Relaxed structures from a DFT study of the reaction Te (adatom) + Si (top layer) → Te (top layer) + Si (adatom) (an adatom's exchange into the top layer) on clean Si(001)-2×1

They can include metastable forms and reference structures, such as a clean host or a free molecule. Learned potentials proposed many of the starting structures, and made any amorphous part.

A slab (H32Si112Te), relaxed in r2SCAN+rVV10 with the first 64 atoms held:
145
Lattice="15.3748 0 0 0 15.3748 0 0 0 25" pbc="T T F"
H 1.922 0.789 6
H 5.766 0.789 6
H 9.609 0.789 6
H 13.453 0.789 6
H 1.922 3.055 6
H 5.766 3.055 6
H 9.609 3.055 6
H 13.453 3.055 6
H 1.922 4.633 6
H 5.766 4.633 6
H 9.609 4.633 6
H 13.453 4.633 6
H 1.922 6.899 6
H 5.766 6.899 6
H 9.609 6.899 6
H 13.453 6.899 6
H 1.922 8.476 6
H 5.766 8.476 6
H 9.609 8.476 6
H 13.453 8.476 6
H 1.922 10.742 6
H 5.766 10.742 6
H 9.609 10.742 6
H 13.453 10.742 6
H 1.922 12.32 6
H 5.766 12.32 6
H 9.609 12.32 6
H 13.453 12.32 6
H 1.922 14.586 6
H 5.766 14.586 6
H 9.609 14.586 6
H 13.453 14.586 6
Si 1.922 1.922 6.968
Si 5.766 1.922 6.968
Si 9.609 1.922 6.968
Si 13.453 1.922 6.968
Si 1.922 5.766 6.968
Si 5.766 5.766 6.968
Si 9.609 5.766 6.968
Si 13.453 5.766 6.968
Si 1.922 9.609 6.968
Si 5.766 9.609 6.968
Si 9.609 9.609 6.968
Si 13.453 9.609 6.968
Si 1.922 13.453 6.968
Si 5.766 13.453 6.968
Si 9.609 13.453 6.968
Si 13.453 13.453 6.968
Si 0 1.922 8.327
Si 3.844 1.922 8.327
Si 7.687 1.922 8.327
Si 11.531 1.922 8.327
Si 0 5.766 8.327
Si 3.844 5.766 8.327
Si 7.687 5.766 8.327
Si 11.531 5.766 8.327
Si 0 9.609 8.327
Si 3.844 9.609 8.327
Si 7.687 9.609 8.327
Si 11.531 9.609 8.327
Si 0 13.453 8.327
Si 3.844 13.453 8.327
Si 7.687 13.453 8.327
Si 11.531 13.453 8.327
Si 11.592 -0.001 9.684
Si 3.862 3.844 9.687
Si 7.64 3.844 9.689
Si 11.55 3.844 9.689
Si 15.309 3.844 9.685
Si 3.902 7.69 9.677
Si 7.671 7.69 9.68
Si 11.591 7.688 9.684
Si 15.357 7.689 9.683
Si 3.861 11.531 9.687
Si 7.625 11.531 9.683
Si 11.547 11.531 9.688
Si 15.311 11.531 9.683
Si 3.902 15.372 9.677
Si 7.67 15.372 9.68
Si 15.356 15.373 9.683
Si 9.633 0 10.941
Si 1.891 3.843 10.94
Si 1.951 7.689 10.938
Si 9.633 7.688 10.942
Si 1.89 11.531 10.942
Si 9.576 11.531 10.946
Si 1.951 15.373 10.938
Si 9.591 3.844 10.963
Si 5.747 3.843 11.137
Si 5.789 7.697 11.126
Si 13.482 7.691 11.14
Si 5.739 11.531 11.144
Si 13.425 11.531 11.144
Si 5.789 15.365 11.126
Si 13.482 15.371 11.14
Si 13.425 3.843 11.151
Si 1.922 1.92 12.265
Si 9.644 1.91 12.276
Si 1.922 5.768 12.264
Si 9.644 5.777 12.275
Si 1.926 9.608 12.268
Si 9.613 9.609 12.273
Si 1.925 13.453 12.267
Si 9.613 13.454 12.271
Si 5.745 1.908 12.528
Si 5.745 5.779 12.528
Si 13.452 1.909 12.552
Si 13.453 5.778 12.552
Si 5.769 9.607 12.551
Si 13.456 9.611 12.554
Si 5.769 13.455 12.551
Si 13.455 13.451 12.554
Si 3.733 1.809 13.801
Si 11.429 1.806 13.805
Si 7.776 1.907 13.764
Si 0.107 2.025 13.799
Si 0.107 5.661 13.799
Si 7.775 5.779 13.763
Si 3.733 5.88 13.801
Si 11.428 5.882 13.805
Si 3.742 9.498 13.803
Si 11.428 9.509 13.812
Si 0.112 9.715 13.806
Si 7.795 9.73 13.811
Si 0.112 13.345 13.806
Si 7.795 13.332 13.811
Si 3.742 13.564 13.802
Si 11.427 13.555 13.812
Si 0.998 -0.001 14.538
Si 2.857 3.844 14.53
Si 0.999 7.686 14.538
Si 2.869 11.531 14.536
Si 10.528 11.532 14.538
Si 8.735 7.743 14.558
Si 8.737 15.319 14.558
Si 8.526 3.844 14.847
Si 10.858 3.844 14.831
Si 3.223 -0.001 15.269
Si 0.635 3.843 15.252
Si 3.223 7.689 15.27
Si 10.946 7.692 15.278
Si 0.648 11.53 15.26
Si 8.303 11.531 15.277
Si 10.947 15.37 15.28
Te 9.667 3.845 17.08

A slab (H32Si112Te), relaxed in r2SCAN+rVV10 with the first 64 atoms held:
145
Lattice="15.3748 0 0 0 15.3748 0 0 0 25" pbc="T T F"
H 1.922 0.789 6
H 5.766 0.789 6
H 9.609 0.789 6
H 13.453 0.789 6
H 1.922 3.055 6
H 5.766 3.055 6
H 9.609 3.055 6
H 13.453 3.055 6
H 1.922 4.633 6
H 5.766 4.633 6
H 9.609 4.633 6
H 13.453 4.633 6
H 1.922 6.899 6
H 5.766 6.899 6
H 9.609 6.899 6
H 13.453 6.899 6
H 1.922 8.476 6
H 5.766 8.476 6
H 9.609 8.476 6
H 13.453 8.476 6
H 1.922 10.742 6
H 5.766 10.742 6
H 9.609 10.742 6
H 13.453 10.742 6
H 1.922 12.32 6
H 5.766 12.32 6
H 9.609 12.32 6
H 13.453 12.32 6
H 1.922 14.586 6
H 5.766 14.586 6
H 9.609 14.586 6
H 13.453 14.586 6
Si 1.922 1.922 6.968
Si 5.766 1.922 6.968
Si 9.609 1.922 6.968
Si 13.453 1.922 6.968
Si 1.922 5.766 6.968
Si 5.766 5.766 6.968
Si 9.609 5.766 6.968
Si 13.453 5.766 6.968
Si 1.922 9.609 6.968
Si 5.766 9.609 6.968
Si 9.609 9.609 6.968
Si 13.453 9.609 6.968
Si 1.922 13.453 6.968
Si 5.766 13.453 6.968
Si 9.609 13.453 6.968
Si 13.453 13.453 6.968
Si 0 1.922 8.327
Si 3.844 1.922 8.327
Si 7.687 1.922 8.327
Si 11.531 1.922 8.327
Si 0 5.766 8.327
Si 3.844 5.766 8.327
Si 7.687 5.766 8.327
Si 11.531 5.766 8.327
Si 0 9.609 8.327
Si 3.844 9.609 8.327
Si 7.687 9.609 8.327
Si 11.531 9.609 8.327
Si 0 13.453 8.327
Si 3.844 13.453 8.327
Si 7.687 13.453 8.327
Si 11.531 13.453 8.327
Si 3.894 -0.001 9.676
Si 3.845 3.841 9.687
Si 11.562 3.847 9.664
Si 15.311 3.844 9.684
Si 7.644 3.854 9.655
Si 3.896 7.686 9.692
Si 7.662 7.683 9.702
Si 11.58 7.689 9.69
Si 15.364 7.684 9.701
Si 3.862 11.537 9.694
Si 7.622 11.531 9.682
Si 11.547 11.53 9.678
Si 15.329 11.539 9.696
Si 7.698 15.364 9.668
Si 11.58 15.372 9.685
Si 15.349 15.372 9.685
Si 1.941 0.018 10.947
Si 9.596 3.846 10.904
Si 9.58 11.527 10.931
Si 9.636 0.003 10.972
Si 1.879 3.86 10.967
Si 1.958 7.666 10.981
Si 9.628 7.683 10.971
Si 1.909 11.553 10.981
Si 13.464 0.004 11.136
Si 5.762 3.876 11.083
Si 13.42 3.857 11.131
Si 13.47 7.685 11.143
Si 13.425 11.525 11.132
Si 5.815 15.331 11.079
Si 5.775 7.672 11.165
Si 5.737 11.523 11.153
Si 1.845 1.925 12.281
Si 9.651 1.96 12.25
Si 1.943 5.749 12.34
Si 9.661 5.729 12.254
Si 1.933 9.614 12.284
Si 9.6 9.62 12.278
Si 9.603 13.437 12.27
Si 1.95 13.505 12.316
Si 5.809 1.916 12.376
Si 13.379 1.932 12.522
Si 13.457 9.612 12.548
Si 13.433 13.446 12.531
Si 5.697 5.732 12.582
Si 13.427 5.772 12.552
Si 5.766 9.602 12.57
Si 5.791 13.455 12.557
Si 3.812 1.921 13.566
Si 7.792 1.892 13.674
Si 7.803 5.782 13.682
Si 11.383 1.971 13.809
Si 15.371 2.086 13.785
Si 0.073 5.655 13.803
Si 11.403 5.718 13.809
Si 3.741 9.478 13.829
Si 11.429 9.525 13.802
Si 0.113 9.703 13.798
Si 7.795 9.747 13.822
Si 7.806 13.302 13.819
Si 0.074 13.355 13.796
Si 11.419 13.536 13.801
Si 3.695 5.705 13.922
Si 3.791 13.568 13.861
Si 0.796 0.059 14.509
Si 0.976 7.661 14.543
Si 8.714 7.745 14.544
Si 8.711 15.309 14.534
Si 2.872 11.524 14.569
Si 10.519 11.527 14.563
Si 3.097 0.157 15.041
Si 2.901 3.69 15.001
Si 10.92 0.045 15.141
Si 10.924 7.643 15.136
Si 3.189 7.642 15.248
Si 0.642 11.537 15.225
Si 0.519 3.844 15.282
Te 8.405 3.833 15.309
Si 11.13 3.844 15.26
Si 8.294 11.525 15.319
Si 4.298 2.022 15.915
